Relaxed point defects in YAlO3 (Pnma)

Each is one defect in a periodic cell, named by the atoms that it adds and removes. Nearby atoms may have rearranged, and its site needn't be the most stable one. Unless it was free, the lattice is the bulk crystal's, which may come from another functional.

One Al vacancy (Al15O48Y16, net moment 1 μB), relaxed in r2SCAN:
79
Lattice="0 0 10.36 -5.3257 7.3777 5.18 0 -14.7553 -10.36" pbc="T T T"
O -1.565 -10.743 -6.255
O -0.104 -12.907 -5.655
Y -2.926 -9.145 -5.348
O -3.784 -7.167 -4.059
O -1.087 -11.417 -3.656
O -1.171 -7.058 -3.702
O -2.529 -9.231 -3.058
Y -5.014 -5.487 -2.69
Al -2.673 -11.044 -2.606
Y -0.286 -9.264 -2.564
Al -2.619 -7.424 -2.521
O -2.761 -5.545 -2.186
O -4.218 -7.699 -1.527
O -4.198 -3.375 -1.523
O -1.563 -10.719 -1.091
O -1.557 -7.749 -1.069
O -1.508 -3.277 -1.041
O -0.158 -5.577 -0.547
O -0.021 -12.779 -0.413
Y -2.947 -9.259 -0.053
Y -2.985 -1.784 -0.107
Al 0 -11.025 -0.013
Al -5.311 -7.356 0.008
Al -0.007 -7.384 -0.025
Y -2.432 -5.521 0.05
Al -5.32 -3.699 0.005
O -5.242 -1.838 0.393
O -3.728 -7.057 0.993
O -3.754 -3.98 1.048
O -3.801 0.321 1.057
O -1.085 -11.386 1.535
O -1.092 -7.005 1.471
O -1.031 -3.901 1.458
O -1.221 0.475 1.708
O -2.476 -9.242 2.116
O -2.508 -1.81 2.11
Y -5.067 1.824 2.397
Al -2.629 -7.383 2.507
Al -2.669 -3.64 2.54
Al -2.65 -11.073 2.565
Y -0.257 -9.241 2.645
Al -2.743 -0.014 2.64
Y -5.026 -5.609 2.659
Y -0.311 -1.816 2.794
O -2.705 -5.487 2.929
O -2.846 1.859 3.075
O -4.106 -7.689 3.51
O -4.185 -3.314 3.642
O -4.253 -0.365 3.641
O -4.251 4.155 3.72
O -1.547 -7.671 4.061
O -1.575 -3.37 4.103
O -1.591 -0.339 4.161
O -0.18 -5.514 4.775
Y -2.463 -5.501 5.138
Y -2.953 -1.853 5.139
Al -5.305 3.503 5.09
Al -0.036 -7.365 5.152
Y -2.339 1.865 5.286
O -5.206 -1.837 5.62
O -4.771 6.583 6.104
O -3.777 0.359 6.21
O -3.805 3.446 6.194
O -3.734 -3.99 6.253
O -1.108 -3.994 6.703
O -1.088 0.344 6.702
O -2.6 -1.828 7.327
Al -2.724 0.02 7.748
Al -2.627 -3.663 7.755
Y -5.083 1.875 7.754
Y -0.309 -1.676 7.902
O -2.82 1.878 8.15
O -4.299 -0.275 8.796
O -4.243 4.019 8.838
O -1.701 -0.304 9.24
Y -2.191 1.717 10.368
Al -5.325 3.696 10.394
O -5.215 5.542 10.791
O -3.75 3.334 11.428
